Relaxed structures: F-43m AlAs(111)A on R-3c Al2O3(0001)

4 cells of AlAs(111)A on 3 of Al2O3(0001), with [10-1] along [10-10]; the film is strained by +2.6% and +2.6% in the plane and −1.1% along its normal. The learned potential PET-MAD placed the film on the substrate, for up to three pairs of terminations. DFT then relaxed up to 6 Å on each side of the interface, with the rest of the substrate held and the rest of the film rigid, and the same atoms of each slab alone.

The interface (76 Al, 28 As and 72 O atoms), relaxed in r2SCAN+rVV10:
176
Lattice="0 8.2256 0 -7.1236 -4.1128 0 0 0 51.84" pbc="T T F"
Al -2.374 -1.37 6.728
Al -4.748 2.742 6.728
Al 0.001 2.742 6.728
O -6.32 -2.845 6.921
O -4.053 -1.332 6.92
O -6.249 0.062 6.921
O -1.5 0.062 6.921
O -3.945 1.268 6.921
O -6.427 2.781 6.92
O -1.678 2.781 6.92
O -3.874 4.175 6.921
O -1.571 5.381 6.921
Al -2.374 1.37 7.803
Al -4.749 5.483 7.803
Al 0 5.483 7.803
Al -4.749 0 8.067
Al 0 0 8.067
Al -2.374 4.112 8.067
O -5.489 -1.463 9.067
O -3.112 0.089 9.068
O -5.646 1.371 9.069
O -0.896 1.371 9.069
O -3.115 2.649 9.067
O -5.486 4.202 9.068
O -0.737 4.202 9.068
O -3.271 5.484 9.069
O -0.74 6.762 9.067
Al -4.749 2.741 9.942
Al 0 2.741 9.942
Al -2.374 6.854 9.942
Al -4.749 -2.742 10.399
Al -2.375 1.371 10.399
Al 0 5.484 10.399
O -6.396 -2.631 11.245
O -3.829 -1.371 11.245
O -6.396 -0.111 11.245
O -1.647 -0.111 11.245
O -4.022 1.482 11.245
O -6.203 2.742 11.245
O -1.454 2.742 11.245
O -4.022 4.001 11.245
O -1.647 5.595 11.245
Al -4.749 0 12.083
Al 0 0 12.083
Al -2.374 4.113 12.083
Al -2.374 -1.371 12.565
Al -4.749 2.742 12.565
Al 0 2.742 12.565
O -5.476 -1.259 13.403
O -3.295 0 13.403
O -5.476 1.26 13.403
O -0.727 1.259 13.403
O -3.102 2.853 13.403
O -5.669 4.113 13.403
O -0.92 4.113 13.403
O -3.102 5.372 13.403
O -0.727 6.966 13.403
Al -4.749 -2.742 14.241
Al -2.374 1.371 14.241
Al 0 5.484 14.241
Al -4.749 0 14.724
Al 0 0 14.724
Al -2.374 4.113 14.724
O -6.203 -2.742 15.562
O -4.022 -1.482 15.562
O -6.396 0.111 15.562
O -1.647 0.111 15.562
O -3.829 1.371 15.562
O -6.396 2.63 15.562
O -1.647 2.631 15.562
O -4.022 4.224 15.562
O -1.454 5.484 15.562
Al -2.374 -1.371 16.4
Al -4.749 2.742 16.4
Al 0 2.742 16.4
Al -4.749 -2.742 16.883
Al -2.374 1.371 16.883
Al 0 5.484 16.883
O -5.669 -1.371 17.721
O -3.102 -0.111 17.721
O -5.476 1.482 17.721
O -0.727 1.482 17.721
O -3.295 2.742 17.721
O -5.476 4.001 17.721
O -0.727 4.001 17.721
O -3.102 5.595 17.721
O -0.92 6.855 17.721
Al -7.108 4.116 18.532
Al -4.746 -0.001 18.564
Al -2.387 4.11 18.56
Al -2.39 -1.371 19.044
Al -0.003 2.731 19.045
Al -4.738 2.747 19.056
O -6.412 -2.865 19.816
O -6.432 2.824 19.828
O -3.819 4.124 19.841
O -4.015 -1.261 19.917
O -6.221 0.023 19.872
O -1.629 2.853 19.92
O -1.624 5.373 19.899
O -1.532 -0.023 19.968
O -4.018 1.252 19.966
Al -7.114 1.38 20.696
Al -4.783 -2.752 20.843
Al -2.356 1.415 20.912
Al -0.026 0.028 21.123
Al -4.808 -0.037 21.191
Al -2.357 4.082 21.173
O -5.552 4.167 21.831
O -5.558 -1.453 21.948
O -0.874 1.314 22.025
O -3.139 2.69 22.022
O -3.267 5.381 21.988
O -5.669 1.385 22.09
O -0.686 6.73 22.072
O -0.741 4.206 22.222
O -3.268 0.029 22.327
Al -2.392 6.729 22.529
Al -4.768 2.872 22.601
Al -7.083 -1.52 22.845
Al -7.066 1.378 23.423
Al -3.472 0.322 24.203
As -5.698 3.978 24.671
As -5.783 -0.245 24.788
As -1.917 2.125 24.847
Al -3.312 4.141 24.784
As -2.003 6.244 24.892
Al -5.516 3.814 27.145
Al -5.652 -0.186 27.213
Al -1.982 1.92 27.269
Al -2.02 6.122 27.387
As -4.428 -2.251 27.999
As -0.743 -0.108 28.04
As -4.36 1.809 28.037
As -0.863 4.007 28.052
Al -4.372 -2.205 30.493
Al -0.811 -0.149 30.493
Al -4.372 1.908 30.493
Al -0.811 3.964 30.493
As -6.747 -2.205 31.267
As -3.185 -0.148 31.267
As -6.747 1.908 31.267
As -3.185 3.965 31.267
Al -6.747 -2.205 33.727
Al -3.185 -0.149 33.727
Al -6.747 1.908 33.727
Al -3.185 3.964 33.727
As -5.56 -0.148 34.501
As -1.998 1.908 34.501
As -5.56 3.964 34.501
As -1.998 6.021 34.501
Al -5.56 -0.149 36.961
Al -1.998 1.908 36.961
Al -5.56 3.964 36.961
Al -1.998 6.02 36.961
As -4.372 -2.205 37.736
As -0.811 -0.148 37.736
As -4.372 1.908 37.736
As -0.811 3.964 37.736
Al -4.372 -2.205 40.195
Al -0.811 -0.149 40.195
Al -4.372 1.908 40.195
Al -0.811 3.964 40.195
As -6.744 -2.199 40.895
As -3.192 -0.148 40.895
As -6.744 1.903 40.895
As -3.185 3.965 41.14
Al -6.663 -2.054 43.325
Al -3.368 -0.153 43.324
Al -6.658 1.752 43.326
Al -3.196 3.97 43.713
As -1.944 1.799 44.174
As -5.695 3.964 44.178
As -1.931 6.135 44.178
As -5.563 -0.153 44.395
Al -0.817 -0.142 45.124

The strained slab of F-43m AlAs(111)A alone (28 Al and 28 As atoms), relaxed in r2SCAN+rVV10:
56
Lattice="0 8.2256 0 -7.1236 -4.1128 0 0 0 33.6" pbc="T T F"
As -5.688 -0.379 6.606
Al -3.293 -0.03 6.595
Al -6.581 1.87 6.595
As -1.802 1.878 6.609
Al -3.286 3.78 6.596
As -5.674 4.115 6.608
As -2.009 5.991 6.667
Al -5.576 -0.183 9.083
Al -2.008 1.878 9.086
Al -5.575 3.938 9.086
Al -2.011 5.992 9.182
As -4.393 -2.233 9.917
As -0.819 -0.169 9.918
As -4.386 1.879 9.923
As -0.82 3.929 9.917
Al -4.386 -2.229 12.376
Al -0.824 -0.173 12.376
Al -4.386 1.884 12.376
Al -0.824 3.94 12.376
As -6.761 -2.229 13.15
As -3.199 -0.172 13.15
As -6.761 1.884 13.15
As -3.199 3.941 13.15
Al -6.761 -2.229 15.61
Al -3.199 -0.173 15.61
Al -6.761 1.884 15.61
Al -3.199 3.94 15.61
As -5.573 -0.172 16.384
As -2.012 1.884 16.384
As -5.573 3.941 16.384
As -2.012 5.997 16.384
Al -5.573 -0.173 18.844
Al -2.011 1.884 18.844
Al -5.573 3.94 18.844
Al -2.011 5.996 18.844
As -4.386 -2.229 19.619
As -0.824 -0.172 19.619
As -4.386 1.884 19.619
As -0.824 3.941 19.619
Al -4.386 -2.229 22.079
Al -0.824 -0.173 22.079
Al -4.386 1.884 22.079
Al -0.824 3.94 22.079
As -6.758 -2.223 22.779
As -3.205 -0.172 22.778
As -6.758 1.879 22.778
As -3.199 3.942 23.023
Al -6.676 -2.077 25.209
Al -3.381 -0.177 25.207
Al -6.671 1.728 25.209
Al -3.21 3.946 25.596
As -1.958 1.775 26.057
As -5.709 3.94 26.061
As -1.945 6.111 26.061
As -5.576 -0.177 26.278
Al -0.831 -0.166 27.007

The interface (76 Al, 28 As and 72 O atoms), relaxed in r2SCAN+rVV10:
176
Lattice="0 8.2256 0 -7.1236 -4.1128 0 0 0 53.76" pbc="T T F"
Al -2.374 -1.37 6.763
Al -4.748 2.742 6.763
Al 0.001 2.742 6.763
O -6.32 -2.845 6.955
O -4.053 -1.332 6.955
O -6.249 0.062 6.955
O -1.5 0.062 6.955
O -3.945 1.268 6.955
O -6.427 2.781 6.955
O -1.678 2.781 6.955
O -3.874 4.175 6.955
O -1.571 5.381 6.955
Al -2.374 1.37 7.838
Al -4.749 5.483 7.838
Al 0 5.483 7.838
Al -4.749 0 8.101
Al 0 0 8.101
Al -2.374 4.112 8.101
O -5.489 -1.463 9.101
O -3.112 0.089 9.102
O -5.646 1.371 9.103
O -0.896 1.371 9.103
O -3.115 2.649 9.101
O -5.486 4.202 9.102
O -0.737 4.202 9.102
O -3.271 5.484 9.103
O -0.74 6.762 9.101
Al -4.749 2.741 9.976
Al 0 2.741 9.976
Al -2.374 6.854 9.976
Al -4.749 -2.742 10.433
Al -2.375 1.371 10.433
Al 0 5.484 10.433
O -6.396 -2.631 11.279
O -3.829 -1.371 11.279
O -6.396 -0.111 11.279
O -1.647 -0.111 11.279
O -4.022 1.482 11.279
O -6.203 2.742 11.279
O -1.454 2.742 11.279
O -4.022 4.001 11.279
O -1.647 5.595 11.279
Al -4.749 0 12.117
Al 0 0 12.117
Al -2.374 4.113 12.117
Al -2.374 -1.371 12.6
Al -4.749 2.742 12.6
Al 0 2.742 12.6
O -5.476 -1.259 13.438
O -3.295 0 13.438
O -5.476 1.26 13.438
O -0.727 1.259 13.438
O -3.102 2.853 13.438
O -5.669 4.113 13.438
O -0.92 4.113 13.438
O -3.102 5.372 13.438
O -0.727 6.966 13.438
Al -4.749 -2.742 14.276
Al -2.374 1.371 14.276
Al 0 5.484 14.276
Al -4.749 0 14.758
Al 0 0 14.758
Al -2.374 4.113 14.758
O -6.203 -2.742 15.597
O -4.022 -1.482 15.597
O -6.396 0.111 15.597
O -1.647 0.111 15.597
O -3.829 1.371 15.597
O -6.396 2.63 15.597
O -1.647 2.631 15.597
O -4.022 4.224 15.597
O -1.454 5.484 15.597
Al -2.374 -1.371 16.434
Al -4.749 2.742 16.434
Al 0 2.742 16.434
Al -4.749 -2.742 16.917
Al -2.374 1.371 16.917
Al 0 5.484 16.917
O -5.669 -1.371 17.755
O -3.102 -0.111 17.755
O -5.476 1.482 17.755
O -0.727 1.482 17.755
O -3.295 2.742 17.755
O -5.476 4.001 17.755
O -0.727 4.001 17.755
O -3.102 5.595 17.755
O -0.92 6.855 17.755
Al -4.746 0.008 18.61
Al -7.118 4.106 18.61
Al -2.383 4.111 18.61
Al -2.375 -1.371 19.036
Al 0 2.742 19.039
Al -4.749 2.742 19.082
O -6.398 -2.818 19.947
O -6.233 -0.019 19.948
O -4.01 1.259 19.911
O -6.403 2.844 19.911
O -1.616 2.838 19.947
O -3.834 4.123 19.911
O -3.984 -1.287 19.964
O -1.498 -0.019 19.964
O -1.643 5.419 19.964
Al -7.106 1.386 20.952
Al -2.396 1.379 20.952
Al -4.745 5.461 20.953
Al -4.748 0.02 21.216
Al -7.107 4.103 21.216
Al -2.392 4.104 21.216
Al -2.374 -1.371 22.013
O -5.437 -1.409 22.085
O -3.186 0.112 22.102
O -5.615 1.332 22.051
O -0.877 1.3 22.085
O -3.096 2.697 22.052
Al 0 2.742 22.07
O -5.537 4.196 22.051
O -0.811 4.222 22.085
O -3.253 5.411 22.102
O -0.685 6.816 22.102
Al -4.749 2.742 22.505
As -4.756 2.737 24.972
Al -3.685 0.898 26.364
Al -6.886 2.744 26.363
Al -3.693 4.582 26.358
As -2.381 -1.373 26.852
Al 0 2.75 27.231
As -5.948 -3.414 27.407
As -5.941 0.686 27.419
As -2.365 2.744 27.407
Al -2.376 -1.364 29.538
Al -5.946 -3.408 29.841
Al -5.946 0.68 29.848
Al -2.362 2.748 29.841
As -4.75 -1.363 30.546
As -1.188 0.694 30.546
As -4.75 2.75 30.546
As -1.188 4.806 30.546
Al -4.75 -1.363 33.006
Al -1.188 0.693 33.006
Al -4.75 2.75 33.006
Al -1.188 4.806 33.006
As -3.563 0.694 33.78
As -0.001 2.75 33.78
As -3.563 4.806 33.78
As -0.001 6.863 33.78
Al -3.563 0.693 36.24
Al -0.001 2.75 36.24
Al -3.563 4.806 36.24
Al -0.001 6.862 36.24
As -5.937 -3.419 37.014
As -2.376 -1.363 37.014
As -5.937 0.694 37.014
As -2.376 2.75 37.014
Al -5.937 -3.42 39.474
Al -2.376 -1.363 39.474
Al -5.937 0.693 39.474
Al -2.376 2.75 39.474
As -4.75 -1.363 40.248
As -1.188 0.694 40.248
As -4.75 2.75 40.248
As -1.188 4.806 40.248
Al -4.749 -1.379 42.715
Al -1.195 0.695 42.706
Al -4.749 2.766 42.714
Al -1.214 4.806 42.715
As -7.121 -1.343 43.491
As -3.593 0.694 43.487
As -7.121 2.731 43.486
As -3.57 4.807 43.451
Al -3.03 0.693 45.886
Al -0.287 2.278 45.889
Al -3.576 4.807 45.912
Al -0.285 7.335 45.882
As -2.411 2.789 46.918
As -5.902 4.805 46.92
As -2.408 6.825 46.916

The strained slab of F-43m AlAs(111)A alone (28 Al and 28 As atoms), relaxed in r2SCAN+rVV10:
56
Lattice="0 8.2256 0 -7.1236 -4.1128 0 0 0 35.84" pbc="T T F"
As -4.759 2.733 6.852
Al -3.718 0.945 8.385
Al -6.829 2.743 8.384
Al -3.726 4.526 8.379
As -2.383 -1.376 8.857
Al -0.003 2.748 9.326
As -5.949 -3.417 9.439
As -5.944 0.684 9.45
As -2.369 2.741 9.438
Al -2.384 -1.367 11.538
Al -5.953 -3.41 11.872
Al -5.953 0.676 11.877
Al -2.369 2.746 11.871
As -4.758 -1.365 12.569
As -1.196 0.691 12.569
As -4.758 2.747 12.569
As -1.196 4.804 12.569
Al -4.758 -1.366 15.029
Al -1.196 0.69 15.029
Al -4.758 2.747 15.029
Al -1.196 4.803 15.029
As -3.571 0.691 15.803
As -0.009 2.747 15.803
As -3.571 4.804 15.803
As -0.009 6.86 15.803
Al -3.57 0.69 18.263
Al -0.009 2.747 18.263
Al -3.57 4.803 18.263
Al -0.009 6.86 18.263
As -5.945 -3.422 19.038
As -2.383 -1.365 19.038
As -5.945 0.691 19.038
As -2.383 2.747 19.038
Al -5.945 -3.422 21.497
Al -2.383 -1.366 21.497
Al -5.945 0.691 21.497
Al -2.383 2.747 21.497
As -4.758 -1.365 22.272
As -1.196 0.691 22.272
As -4.758 2.747 22.272
As -1.196 4.804 22.272
Al -4.756 -1.382 24.738
Al -1.203 0.692 24.729
Al -4.757 2.763 24.737
Al -1.222 4.803 24.738
As -3.6 0.691 25.51
As -0.005 2.767 25.514
As -3.578 4.804 25.474
As -0.005 6.842 25.509
Al -3.037 0.691 27.909
Al -0.295 2.275 27.912
Al -3.583 4.805 27.936
Al -0.292 7.332 27.905
As -2.419 2.786 28.941
As -5.91 4.803 28.943
As -2.415 6.822 28.939
